Relaxed structures from a DFT study of Zr on Ga's site at the I1 stacking fault on (0001) in GaN (P63mc)

They can include metastable forms and reference structures, such as a clean host or a free molecule. Learned potentials proposed many of the starting structures, and made any amorphous part.

A guest at one site (Ga107N108Zr, charge +1), relaxed in r2SCAN:
216
Lattice="9.551 -5.5143 0 0 11.0286 0 -1.5918 0.9191 23.3344" pbc="T T T"
Ga 7.952 -2.754 0.01
Ga 3.183 -0.036 0.035
Ga 6.369 -0.002 0.008
Ga 9.544 0.004 0.01
Ga 1.561 2.774 0.035
Ga 4.805 2.774 0.035
Ga 7.966 2.76 0.01
Ga 3.183 5.516 0.008
Ga 6.373 5.518 0.01
Ga 9.549 5.513 0.008
Ga 1.591 8.263 0.01
Ga 4.775 8.263 0.01
N 7.958 -2.757 1.953
N 0 0 1.952
N 3.183 -0.006 1.964
N 6.366 0 1.952
N 1.587 2.759 1.964
N 4.779 2.759 1.964
N 7.959 2.757 1.953
N -0.001 5.514 1.953
N 3.183 5.513 1.952
N 6.368 5.514 1.953
N 1.592 8.27 1.953
N 4.775 8.27 1.953
Ga 6.367 -3.677 2.602
Ga 4.78 -0.923 2.607
Ga 7.959 -0.919 2.602
Ga -0.006 1.835 2.607
Ga 3.183 1.838 2.601
Ga 6.372 1.835 2.607
Ga 1.591 4.601 2.607
Ga 4.776 4.601 2.607
Ga 7.959 4.595 2.602
Ga 0 7.352 2.602
Ga 3.183 7.352 2.602
Ga 1.587 10.105 2.607
N 6.367 -3.677 4.547
N 4.776 -0.92 4.549
N 7.959 -0.919 4.547
N -0.001 1.837 4.549
N 3.183 1.838 4.545
N 6.368 1.837 4.549
N 1.591 4.596 4.549
N 4.775 4.596 4.549
N 7.959 4.595 4.547
N 0 7.352 4.547
N 3.183 7.352 4.547
N 1.59 10.109 4.549
Ga 7.958 -2.757 5.192
Ga 3.183 0 5.191
Ga 6.368 -0.001 5.193
Ga 1.591 2.757 5.191
Ga 4.775 2.757 5.191
Ga 7.96 2.757 5.192
Ga -0.001 5.514 5.192
Ga 3.183 5.515 5.193
Ga 6.368 5.514 5.192
Ga 1.591 8.27 5.192
Ga 4.775 8.27 5.192
Ga -0.001 11.028 5.193
N 4.775 -2.758 7.139
N 7.959 -2.757 7.139
N 0 0 7.14
N 3.183 0 7.139
N 6.367 0 7.14
N 1.591 2.757 7.139
N 4.775 2.757 7.138
N 7.959 2.757 7.139
N 0 5.514 7.139
N 3.183 5.514 7.14
N 6.367 5.514 7.139
N 1.591 8.271 7.139
Ga 6.367 -3.676 7.779
Ga 1.592 -0.919 7.779
Ga 4.775 -0.919 7.779
Ga 7.959 -0.919 7.779
Ga 0 1.838 7.78
Ga 3.183 1.838 7.78
Ga 6.367 1.838 7.779
Ga 1.591 4.595 7.78
Ga 4.775 4.595 7.779
Ga 7.959 4.595 7.779
Ga 0 7.352 7.779
Ga 3.183 7.352 7.779
N 6.368 -3.676 9.73
N 1.592 -0.919 9.73
N 4.774 -0.919 9.73
N 7.959 -0.919 9.73
N 0 1.838 9.732
N 3.183 1.838 9.731
N 6.366 1.839 9.73
N 1.592 4.594 9.731
N 4.775 4.595 9.73
N 7.96 4.595 9.73
N 0 7.351 9.73
N 3.184 7.351 9.73
Ga 4.775 -2.757 10.362
Ga 7.96 -2.757 10.365
Ga 0.001 0 10.365
Ga 3.182 0 10.365
Ga 6.366 0 10.361
Ga 1.592 2.757 10.367
Ga 4.774 2.758 10.365
Ga 7.959 2.757 10.362
Ga -0.001 5.513 10.365
Ga 3.184 5.513 10.365
Ga 6.368 5.514 10.362
Ga 1.592 8.271 10.362
N 4.775 -2.757 12.318
N 7.96 -2.756 12.323
N 0.002 0 12.322
N 3.182 0 12.322
N 6.367 0 12.317
N 1.592 2.757 12.326
N 4.774 2.758 12.322
N 7.959 2.757 12.317
N -0.001 5.512 12.323
N 3.184 5.512 12.322
N 6.368 5.514 12.317
N 1.592 8.271 12.317
Ga 6.366 -1.837 12.952
Ga 1.592 0.92 12.961
Ga 4.776 0.918 12.952
Ga 7.957 0.919 12.952
Ga 0.001 3.675 12.961
Ga 3.182 3.675 12.961
Ga 6.368 3.677 12.952
Ga 1.592 6.434 12.952
Ga 4.777 6.434 12.952
Ga 7.958 6.433 12.952
Ga 0 9.189 12.952
Ga 3.183 9.189 12.952
N 6.365 -1.837 14.908
N 1.592 0.921 14.926
N 4.778 0.917 14.908
N 7.957 0.92 14.908
N 0.002 3.675 14.926
N 3.182 3.675 14.925
N 6.369 3.678 14.908
N 1.592 6.436 14.908
N 4.778 6.434 14.908
N 7.957 6.432 14.908
N 0 9.188 14.908
N 3.183 9.188 14.908
Ga 4.775 -2.757 15.538
Ga 7.951 -2.761 15.534
Ga 3.191 -0.005 15.534
Ga 6.368 -0.001 15.541
Ga 4.783 2.753 15.534
Ga 7.959 2.757 15.538
Ga -0.001 5.523 15.534
Ga 3.184 5.523 15.534
Ga 6.366 5.514 15.541
Ga 1.592 8.272 15.541
Ga -0.007 11.023 15.534
Ga 1.592 2.757 15.557
N 4.775 -2.757 17.495
N 7.944 -2.762 17.493
N 3.195 -0.011 17.493
N 6.367 0 17.5
N 4.79 2.752 17.493
N 7.959 2.757 17.495
N -0.003 5.529 17.493
N 3.187 5.529 17.493
N 6.368 5.514 17.5
N 1.592 8.271 17.5
N -0.012 11.018 17.493
N 1.592 2.757 17.558
Ga 6.357 -1.835 18.132
Ga 1.592 0.873 18.089
Ga 4.778 0.917 18.133
Ga 7.951 0.926 18.132
Ga -0.04 3.699 18.089
Ga 3.224 3.699 18.089
Ga 6.377 3.679 18.132
Ga 1.592 6.436 18.133
Ga 4.783 6.44 18.132
Ga 7.957 6.432 18.133
Ga -0.003 9.18 18.132
Ga 3.186 9.18 18.132
N 7.966 -4.592 20.095
N 6.343 -1.829 20.089
N 1.592 0.802 20.06
N 4.768 0.923 20.095
N 7.938 0.934 20.089
N -0.101 3.734 20.06
N 3.284 3.734 20.06
N 6.391 3.686 20.089
N 1.592 6.424 20.095
N 4.796 6.449 20.089
N -0.004 9.164 20.089
N 3.187 9.164 20.089
Ga 4.775 -2.758 20.743
Ga 7.897 -2.758 20.742
Ga 3.215 -0.054 20.743
Ga 6.363 0.002 20.739
Zr 1.591 2.757 20.685
Ga 4.837 2.756 20.743
Ga 7.959 2.757 20.743
Ga 6.371 5.516 20.739
Ga -0.031 5.568 20.742
Ga 3.214 5.568 20.742
Ga 1.592 8.267 20.739
Ga -0.032 10.975 20.743
N 4.775 -2.758 22.692
N 7.956 -2.757 22.689
N 3.184 -0.003 22.69
N 6.366 0 22.689
N 1.591 2.757 22.747
N 4.778 2.758 22.69
N 7.959 2.757 22.692
N -0.003 5.516 22.69
N 3.186 5.516 22.69
N 6.368 5.514 22.689
N 1.591 8.27 22.689
N -0.001 11.025 22.69

A guest at one site (Ga107N108Zr, charge +1), relaxed in r2SCAN:
216
Lattice="9.551 -5.5143 0 0 11.0286 0 -1.5918 0.9191 23.3344" pbc="T T T"
Ga 7.928 -2.704 0
Ga 3.245 0 0
Ga 6.367 0 0
Ga 7.928 2.703 0
Ga 1.623 2.81 0
Ga 3.183 5.514 0
Ga 6.305 5.515 0
Ga 1.622 8.217 0
N 4.776 -2.758 1.947
N 7.958 -2.754 1.947
N 3.186 -0.001 1.947
N 6.367 0 1.949
N 1.592 2.76 1.947
N 4.774 2.756 1.947
N 7.957 2.755 1.947
N 0 5.515 1.947
N 3.183 5.514 1.949
N 6.364 5.513 1.947
N 1.594 8.269 1.947
N 0 0 2.004
Ga 6.365 -3.675 2.6
Ga 1.622 -0.937 2.627
Ga 4.782 -0.923 2.602
Ga 7.959 -0.912 2.601
Ga 3.186 1.839 2.6
Ga 6.361 1.834 2.602
Ga 0 1.873 2.627
Ga 1.592 4.603 2.601
Ga 4.768 4.591 2.601
Ga 7.929 4.578 2.627
Ga 0 7.35 2.6
Ga 3.19 7.348 2.601
N 6.368 -3.677 4.544
N 4.776 -0.92 4.545
N 7.959 -0.919 4.545
N 3.183 1.837 4.544
N 6.366 1.838 4.545
N 1.591 4.596 4.545
N 4.775 4.595 4.545
N 0 7.353 4.544
N 3.184 7.352 4.545
N 1.596 -0.922 4.556
N 0 1.843 4.556
N 7.955 4.593 4.556
Ga 4.775 -2.757 5.193
Ga 7.954 -2.754 5.199
Ga 0 0 5.193
Ga 3.189 0.002 5.199
Ga 6.367 0 5.194
Ga 1.596 2.761 5.199
Ga 4.775 2.757 5.194
Ga 7.958 2.751 5.199
Ga 0 5.514 5.194
Ga 3.183 5.514 5.194
Ga 6.362 5.516 5.199
Ga 1.592 8.265 5.199
N 4.775 -2.757 7.139
N 7.958 -2.757 7.141
N 0 0 7.138
N 3.184 0 7.141
N 6.367 0 7.139
N 1.592 2.757 7.141
N 4.775 2.757 7.139
N 7.959 2.756 7.141
N 0 5.514 7.139
N 3.183 5.514 7.139
N 6.366 5.515 7.141
N 1.591 8.27 7.141
Ga 6.366 -3.676 7.785
Ga 1.591 -0.919 7.783
Ga 4.776 -0.92 7.784
Ga 7.959 -0.919 7.784
Ga 0 1.838 7.783
Ga 3.184 1.839 7.785
Ga 6.366 1.837 7.784
Ga 1.592 4.596 7.784
Ga 4.775 4.595 7.784
Ga 7.959 4.595 7.783
Ga 0 7.351 7.785
Ga 3.184 7.352 7.784
N 6.367 -3.676 9.733
N 1.591 -0.919 9.731
N 4.775 -0.92 9.732
N 7.959 -0.92 9.732
N 0 1.838 9.731
N 3.184 1.838 9.732
N 6.367 1.838 9.732
N 1.592 4.595 9.732
N 4.776 4.595 9.732
N 7.959 4.595 9.731
N -0.001 7.352 9.732
N 3.184 7.352 9.732
Ga 4.775 -2.757 10.371
Ga 7.959 -2.758 10.37
Ga -0.001 0 10.37
Ga 3.183 0 10.369
Ga 6.367 -0.001 10.369
Ga 1.591 2.757 10.37
Ga 4.776 2.757 10.37
Ga 7.959 2.757 10.37
Ga 0 5.513 10.37
Ga 3.184 5.514 10.369
Ga 6.367 5.514 10.37
Ga 1.591 8.271 10.369
N 4.776 -2.758 12.324
N 7.959 -2.758 12.323
N -0.001 0 12.323
N 3.183 0 12.322
N 6.367 -0.001 12.322
N 1.591 2.757 12.323
N 4.776 2.757 12.322
N 7.959 2.758 12.323
N 0 5.513 12.322
N 3.184 5.514 12.322
N 6.368 5.514 12.323
N 1.591 8.272 12.322
Ga 7.959 -4.596 12.963
Ga 3.183 -1.838 12.959
Ga 6.368 -1.839 12.962
Ga 1.591 0.918 12.961
Ga 4.775 0.919 12.959
Ga 7.959 0.919 12.959
Ga -0.001 3.675 12.962
Ga 3.183 3.676 12.959
Ga 6.367 3.677 12.962
Ga 1.592 6.433 12.959
Ga 4.776 6.433 12.962
Ga 0 9.191 12.961
N 7.959 -4.596 14.92
N 3.184 -1.839 14.912
N 6.369 -1.839 14.917
N 1.59 0.918 14.917
N 4.775 0.919 14.912
N 7.959 0.919 14.912
N -0.002 3.675 14.917
N 3.183 3.676 14.912
N 6.367 3.678 14.917
N 1.592 6.433 14.912
N 4.777 6.432 14.917
N 0 9.192 14.917
Ga 4.774 -2.757 15.543
Ga 3.184 -0.001 15.543
Ga 6.367 0.001 15.543
Ga 1.592 2.757 15.543
Ga 4.774 2.756 15.543
Ga 7.959 2.756 15.543
Ga -0.001 5.515 15.543
Ga 3.182 5.513 15.543
Ga 1.593 8.271 15.543
Ga 7.959 -2.759 15.552
Ga -0.001 0 15.552
Ga 6.368 5.515 15.552
N 4.773 -2.756 17.5
N 7.959 -2.76 17.517
N -0.002 0.001 17.517
N 3.185 -0.002 17.5
N 6.367 0.002 17.5
N 1.594 2.758 17.5
N 4.773 2.756 17.499
N 7.959 2.754 17.5
N -0.001 5.516 17.499
N 3.182 5.513 17.5
N 6.369 5.515 17.517
N 1.594 8.27 17.5
Ga 7.959 -4.596 18.149
Ga 3.182 -1.838 18.133
Ga 6.36 -1.833 18.126
Ga 1.6 0.922 18.126
Ga 4.775 0.919 18.13
Ga 7.959 0.918 18.133
Ga 0.007 3.681 18.126
Ga 3.184 3.676 18.133
Ga 6.366 3.667 18.126
Ga 1.592 6.433 18.13
Ga 4.767 6.437 18.126
Ga 0.001 9.181 18.126
N 7.959 -4.596 20.15
N 3.184 -1.839 20.092
N 6.356 -1.828 20.085
N 1.606 0.924 20.085
N 4.775 0.919 20.087
N 7.959 0.919 20.092
N 0.011 3.686 20.085
N 3.183 3.676 20.092
N 6.364 3.661 20.085
N 1.591 6.433 20.087
N 4.761 6.438 20.085
N 0.003 9.175 20.085
Ga 4.773 -2.756 20.725
Ga 7.959 -2.711 20.681
Ga 0.04 -0.023 20.681
Ga 3.194 -0.003 20.724
Ga 6.365 0.01 20.724
Ga 4.767 2.75 20.724
Ga 1.594 2.758 20.725
Ga 7.959 2.754 20.725
Ga 0.002 5.524 20.724
Ga 3.173 5.511 20.724
Ga 6.327 5.491 20.681
Ga 1.599 8.264 20.724
N 4.783 -2.762 22.687
N 7.959 -2.641 22.652
N 0.101 -0.058 22.652
N 3.207 -0.01 22.681
N 6.364 0.025 22.681
N 4.755 2.741 22.681
N 1.584 2.753 22.687
N 7.959 2.765 22.687
N 0.003 5.54 22.681
N 3.16 5.504 22.681
N 6.266 5.456 22.652
N 1.612 8.256 22.681
Zr 7.959 -4.596 23.277
Ga 3.187 -1.84 23.331
Ga 3.18 3.674 23.331
Ga -1.592 6.437 23.331
